Trigonal LaAlPb2 from first principles

This crystal was derived from LaAlGe2 (P-3m1; itself a constructed crystal) by replacing Ge by Pb.

How was it computed?
The geometry is from PBEsol (our DFT code, 420 eV cutoff) under symmetry constraints. Values from the hybrid HSE06 (our DFT code), the machine-learned potential SevenNet-0 and r2SCAN (our DFT code) follow a separate relaxation.

Computing times, on virtual CPUs of a shared AMD EPYC server
Method | k-points | One run
PBEsol (our DFT code) | 11×11×4 | 53 s on 1 CPU
r2SCAN (our DFT code) | 11×11×4 | 44 s on 1 CPU
HSE06 (our DFT code) | 9×9×3 | 36 s on 8 CPUs
SevenNet-0 | n/a | under 1 s on 1 CPU
One run is the wall time to compute the 8-atom cell from scratch, at fixed geometry with those k-points, plus any analysis of its bands, orbitals and charges, which differs between methods.

PBEsol: This metal's shear constants change too much with the k-mesh or smearing to give. HSE06 tends to make a metal's bands too wide and its moments too large, so a GGA is often nearer to measurement. The density of states is a broadened average over interpolated bands, and can be 20% or more from the value at the Fermi level itself. A review of the runs doubts the density of states and volume per atom from r2SCAN (our DFT code), as this method may have relaxed the cell to another structure than the given one.

Where are the atoms?
The crystal is trigonal (P-3m1). Its primitive cell in extended XYZ format, in Å:
8
Lattice="4.9724 0 0 -2.4862 4.3063 0 0 0 10.9239" pbc="T T T"
Al 0 2.871 4.019
Al 2.486 1.435 6.905
Pb 0 2.871 0.398
Pb 2.486 1.435 10.526
Pb 0 2.871 6.845
Pb 2.486 1.435 4.079
La 0 0 2.146
La 0 0 8.778

What does the calculation predict?
Property | PBEsol | HSE06 | SevenNet-0 | r2SCAN
Formation energy (eV/atom) | −0.201 | −0.284 | −0.265 | −0.296
Volume per atom (Å³) | 29.24 | 30.13 | 30.38 | 30.42
Bulk modulus (GPa) | 48 | n/a | 41 | n/a
Density of states within 0.4 eV of E_F (states/eV per atom) | 0.56 | 0.40 | n/a | 0.52

It has no band gap in PBEsol, and the states at the Fermi level are mainly La d and Pb p. It has none in HSE06 either. OFR2 in the program VASP has no result, as it failed a test of convergence.

What is known of its stability?
At 0 K, PBEsol finds no imaginary vibration at the zone centre, though SevenNet-0 finds a vibration that is very soft or unstable.